Relaxed point defects in Nb10C7 (C2/m)

Each is one defect in a periodic cell, named by the atoms that it adds and removes. Nearby atoms may have rearranged, and its site needn't be the most stable one. Unless it was free, the lattice is the bulk crystal's, which may come from another functional.

One interstitial N atom (C28NNb40), relaxed in r2SCAN with the lattice free:
69
Lattice="-4.5667 7.8425 5.1556 4.5667 7.8425 -5.1556 -1.8025 0 -10.3231" pbc="T T T"
C 1.835 6.268 -12.897
C 1.834 9.446 -12.895
Nb 0.124 3.13 -11.68
Nb 0.087 12.623 -11.701
Nb 0.002 9.475 -11.56
Nb 0.016 6.213 -11.541
Nb 2.661 7.874 -11.538
N 0.924 4.729 -10.319
C 0.924 7.864 -10.319
Nb -0.885 1.573 -9.055
Nb 1.833 6.213 -9.096
Nb -0.812 7.874 -9.099
Nb 1.847 9.475 -9.078
Nb -0.884 14.086 -9.073
Nb -0.94 4.801 -8.949
Nb -0.967 10.934 -8.93
C 0.001 3.145 -7.738
C -2.737 4.717 -7.741
C 0.014 6.268 -7.74
C 0.014 9.446 -7.742
C -2.719 10.987 -7.744
C 0.019 12.559 -7.74
Nb -1.752 3.092 -6.552
Nb 0.991 4.786 -6.524
Nb 0.984 10.92 -6.544
Nb -1.778 12.644 -6.533
Nb -1.834 6.243 -6.408
Nb 0.807 7.849 -6.372
Nb -4.654 7.859 -6.388
Nb -1.833 9.415 -6.427
C -0.908 1.598 -5.154
C -3.642 6.278 -5.163
C 1.826 6.283 -5.157
C -0.909 7.855 -5.152
C -3.642 9.425 -5.163
C 1.826 9.426 -5.157
C -0.902 14.121 -5.16
Nb 0.001 6.241 -3.927
Nb 2.844 7.849 -3.942
Nb -2.631 7.859 -3.938
Nb 0.001 9.463 -3.917
Nb -0.063 3.081 -3.769
Nb -2.805 4.781 -3.781
Nb 2.66 4.786 -3.79
Nb -2.843 10.973 -3.802
Nb -0.044 12.636 -3.758
C -1.825 3.137 -2.584
C 0.901 4.733 -2.583
C -1.827 6.277 -2.588
C -1.813 9.438 -2.587
C 0.91 10.98 -2.575
C -1.817 12.575 -2.575
Nb -0.871 4.793 -1.401
Nb -0.853 10.924 -1.389
Nb -3.661 9.467 -1.259
Nb -0.916 1.62 -1.242
Nb -3.666 6.247 -1.247
Nb -1.026 7.858 -1.215
Nb -0.917 14.084 -1.231
C -0.007 0.012 -0.007
C -0.014 6.278 0.001
C -2.741 7.863 -0.002
C -0.007 9.44 -0.004
Nb -1.817 6.247 1.244
Nb -4.457 7.858 1.212
Nb -1.821 9.467 1.255
Nb -1.9 3.078 1.385
C -3.655 6.277 2.585
C -3.669 9.438 2.584
